Relaxed structures: In0.4375Al0.5625P/ZnSe on Ge(110)

Each layer is strained to the substrate's lattice, and an alloy is one quasirandom cell.

A superlattice of the two layers (Al18In14P32Se32Zn32), relaxed in r2SCAN:
128
Lattice="7.9903 0 0 0 11.3 0 0 0 31.906" pbc="T T T"
P 2.102 4.215 0.93
P 1.999 9.818 0.911
P 5.993 9.774 0.927
P 5.886 4.14 1.062
Al 4.007 5.566 1.094
In 7.975 5.553 1.091
In 4.014 11.275 1.08
In 7.973 11.275 1.089
In 2.02 8.487 3.043
P 4.1 1.44 3.135
P 7.885 1.468 3.126
In 2.013 2.88 3.08
Al 5.975 2.871 3.073
P 3.992 6.895 3.062
In 5.969 8.48 3.09
P 0.002 6.99 3.157
P 5.991 4.254 5.026
P 2.001 10.119 4.999
Al 4.021 0.078 5.059
Al 7.957 0.089 5.058
P 1.995 4.37 5.143
Al 4.025 5.621 5.059
Al 7.957 5.625 5.063
P 5.98 10.008 5.144
P 3.993 1.552 6.905
P 7.989 1.575 6.916
P 7.88 7.086 6.906
In 2.018 8.469 6.937
Al 2.01 2.88 6.972
Al 5.977 2.871 6.968
P 4.108 6.998 6.995
Al 5.976 8.475 6.967
P 2.095 4.237 8.901
P 5.991 9.795 8.907
In 4.03 0.077 8.978
In 7.953 0.076 8.972
P 5.893 4.129 8.996
Al 4.027 5.608 8.956
In 7.957 5.62 8.979
P 1.997 9.908 8.994
Al 5.976 2.872 11.03
P 3.995 6.872 10.978
In 2.023 8.469 11.047
P 4.107 1.443 11.112
P 7.881 1.476 11.085
In 2.014 2.881 11.052
P 0.004 6.964 11.122
In 5.971 8.463 11.056
Al 4.025 0.092 13.044
Al 7.959 0.099 13.012
P 5.991 4.255 12.978
Al 4.026 5.629 12.994
Al 7.957 5.629 13.05
P 2 10.136 12.974
P 1.997 4.366 13.124
P 5.989 10.017 13.089
P 0 1.504 14.919
P 3.994 1.509 14.934
Al 1.997 2.815 14.903
Al 5.992 2.802 14.861
P 4.106 7.061 14.875
P 7.874 7.059 14.924
In 1.991 8.445 14.851
Al 5.992 8.475 14.886
Zn 4.004 0.105 16.794
Zn 7.978 0.104 16.785
Zn 4.017 5.707 16.77
Zn 7.969 5.701 16.806
Se 1.999 4.234 16.898
Se 5.992 4.194 16.881
Se 5.989 9.883 16.887
Se 1.996 9.965 17.008
Se 3.999 1.388 18.898
Se 7.984 1.387 18.892
Zn 1.997 2.794 18.9
Zn 5.991 2.793 18.907
Se 0 7.028 18.879
Se 3.992 7.02 18.863
Zn 1.999 8.446 18.927
Zn 5.987 8.437 18.886
Se 1.996 4.219 20.883
Se 5.991 4.223 20.887
Zn 0 5.632 20.882
Zn 3.993 5.633 20.881
Se 1.997 9.86 20.913
Se 5.991 9.857 20.876
Zn 3.995 11.273 20.886
Zn 7.988 11.273 20.885
Se 3.997 1.392 22.878
Se 7.989 1.39 22.882
Zn 1.998 2.803 22.879
Zn 5.992 2.807 22.885
Se 3.996 7.031 22.892
Se 7.989 7.038 22.881
Zn 1.999 8.444 22.904
Zn 5.99 8.449 22.879
Se 1.998 4.21 24.879
Se 5.994 4.204 24.895
Zn 3.999 5.621 24.9
Zn 7.988 5.621 24.874
Se 2.001 9.865 24.889
Se 5.993 9.862 24.875
Zn 0 11.276 24.878
Zn 3.999 11.278 24.871
Se 0.002 1.373 26.885
Se 3.999 1.381 26.869
Zn 1.999 2.79 26.873
Zn 5.997 2.791 26.9
Se 0.001 7.039 26.862
Se 3.999 7.034 26.905
Zn 2.001 8.446 26.881
Zn 5.994 8.45 26.875
Zn 0.002 5.607 28.84
Zn 4 11.247 28.849
Se 1.999 4.21 28.858
Se 5.998 4.205 28.898
Zn 4 5.601 28.896
Se 2.005 9.836 28.888
Se 5.993 9.838 28.886
Zn 0.004 11.255 28.885
Se 4.001 1.438 30.788
Se 7.989 1.477 30.819
Se 0 7.055 30.812
Zn 2.022 2.891 30.933
Zn 2.015 8.475 30.939
Zn 5.982 8.469 30.931
Zn 5.972 2.899 30.992
Se 4.004 6.966 30.962
